Relaxed structures from a DFT study of the reaction H2* → 2 H* on Rh(111) precovered with 2.5 (EtCp) per nm²

They can include metastable forms and reference structures, such as a clean host or a free molecule. Learned potentials proposed many of the starting structures, and made any amorphous part.

A slab (C28H36Rh100), relaxed in rev-vdW-DF2 with the first 50 atoms held:
164
Lattice="13.4753 0 0 -6.7377 11.67 0 0 0 25" pbc="T T F"
Rh 0 1.556 6
Rh 2.695 1.556 6
Rh 5.39 1.556 6
Rh 8.085 1.556 6
Rh 10.78 1.556 6
Rh -1.347 3.89 6
Rh 1.348 3.89 6
Rh 4.043 3.89 6
Rh 6.738 3.89 6
Rh 9.433 3.89 6
Rh -2.695 6.224 6
Rh 0 6.224 6
Rh 2.695 6.224 6
Rh 5.39 6.224 6
Rh 8.085 6.224 6
Rh -4.043 8.558 6
Rh -1.347 8.558 6
Rh 1.348 8.558 6
Rh 4.043 8.558 6
Rh 6.738 8.558 6
Rh -5.39 10.892 6
Rh -2.695 10.892 6
Rh 0 10.892 6
Rh 2.695 10.892 6
Rh 5.39 10.892 6
Rh 1.348 0.778 8.2
Rh 4.043 0.778 8.2
Rh 6.738 0.778 8.2
Rh 9.433 0.778 8.2
Rh 12.128 0.778 8.2
Rh 0 3.112 8.2
Rh 2.695 3.112 8.2
Rh 5.39 3.112 8.2
Rh 8.085 3.112 8.2
Rh 10.78 3.112 8.2
Rh -1.347 5.446 8.2
Rh 1.348 5.446 8.2
Rh 4.043 5.446 8.2
Rh 6.738 5.446 8.2
Rh 9.433 5.446 8.2
Rh -2.695 7.78 8.2
Rh 0 7.78 8.2
Rh 2.695 7.78 8.2
Rh 5.39 7.78 8.2
Rh 8.085 7.78 8.2
Rh -4.043 10.114 8.2
Rh -1.347 10.114 8.2
Rh 1.348 10.114 8.2
Rh 4.043 10.114 8.2
Rh 6.738 10.114 8.2
Rh -0.002 0.003 10.338
Rh 2.702 0.01 10.375
Rh 5.4 0.005 10.385
Rh 10.768 0.007 10.376
Rh 1.362 2.325 10.369
Rh 4.044 2.338 10.375
Rh 6.73 2.34 10.365
Rh 9.433 2.331 10.376
Rh 12.118 2.341 10.373
Rh -0.005 4.665 10.372
Rh 2.711 4.661 10.37
Rh 5.385 4.674 10.396
Rh 8.089 4.671 10.409
Rh 10.772 4.658 10.375
Rh -1.354 7.002 10.357
Rh 1.351 7.009 10.378
Rh 4.053 6.995 10.357
Rh 6.739 6.997 10.377
Rh 9.42 6.991 10.363
Rh -2.694 9.337 10.364
Rh 0.003 9.335 10.37
Rh 2.683 9.325 10.378
Rh 5.4 9.329 10.369
Rh 8.075 9.329 10.366
Rh 1.327 11.667 10.373
Rh 0.008 1.538 12.505
Rh 8.056 1.539 12.513
Rh 1.319 3.898 12.494
Rh 6.735 3.888 12.497
Rh -2.687 6.233 12.503
Rh -0.004 6.194 12.506
Rh 2.705 6.236 12.507
Rh -4.025 8.57 12.496
Rh 4.033 8.565 12.497
Rh -5.409 10.913 12.505
Rh -2.727 10.877 12.491
Rh 2.708 10.888 12.495
Rh 5.391 10.897 12.507
Rh 5.39 1.566 12.593
Rh -1.345 3.897 12.626
Rh 5.385 6.253 12.624
Rh -1.365 8.532 12.583
Rh 10.793 1.518 12.687
Rh 2.675 1.552 12.71
Rh 4.028 3.913 12.733
Rh 9.414 3.875 12.694
Rh 8.093 6.242 12.696
Rh 1.356 8.537 12.735
Rh 6.738 8.608 12.711
Rh -0.005 10.882 12.708
C 4.9 1.828 14.634
C 5.937 6.592 14.648
C -0.915 8.747 14.623
C 3.533 1.258 14.693
C 10.085 1.746 14.702
C 11.472 2.123 14.676
C 2.581 2.332 14.737
C 9.282 2.986 14.698
C 4.722 3.293 14.71
C -1.882 3.603 14.67
C 10.193 4.1 14.686
C 7.312 6.038 14.695
C 8.251 7.128 14.706
C 6.099 8.06 14.709
C 0.455 8.196 14.704
C 7.497 8.402 14.748
C -0.761 10.214 14.681
C 0.638 10.54 14.746
C 3.318 3.621 14.776
C 1.41 9.272 14.791
H 12.28 1.484 15.046
H 3.322 0.256 15.071
H 9.712 0.808 15.118
H 1.574 2.232 15.15
H 8.268 3.014 15.103
H 5.507 3.941 15.104
H 1.718 4.996 15.143
H 7.524 5.052 15.111
H 9.96 5.079 15.109
H 9.268 7.069 15.102
H 0.656 7.191 15.086
H 5.32 8.717 15.096
H -1.555 10.859 15.053
H 5.714 1.362 15.203
H 3.307 5.724 15.231
H -1.733 8.26 15.168
H -4.377 9.765 15.163
H 3.409 9.943 15.199
H -5.983 10.51 15.172
H 1.026 11.461 15.188
H 5.158 6.125 15.259
H 3.169 8.195 15.338
H 0.1 3.818 15.448
H -0.819 5.325 15.391
C 2.745 4.816 15.501
C -5.426 9.605 15.474
C -0.897 4.248 15.626
C 2.704 9.17 15.557
C 2.748 4.625 17.024
C 7.975 9.428 16.999
C -1.29 4.056 17.099
C 2.486 9.317 17.071
H 2.163 3.739 17.316
H -2.273 4.503 17.311
H 8.535 8.537 17.323
H 6.932 9.307 17.329
H 2.043 10.293 17.319
H -1.345 2.987 17.357
H 3.773 4.49 17.403
H 1.808 8.535 17.447
H 2.311 5.501 17.528
H -5.077 10.302 17.515
H 3.441 9.231 17.612
H -0.552 4.529 17.765
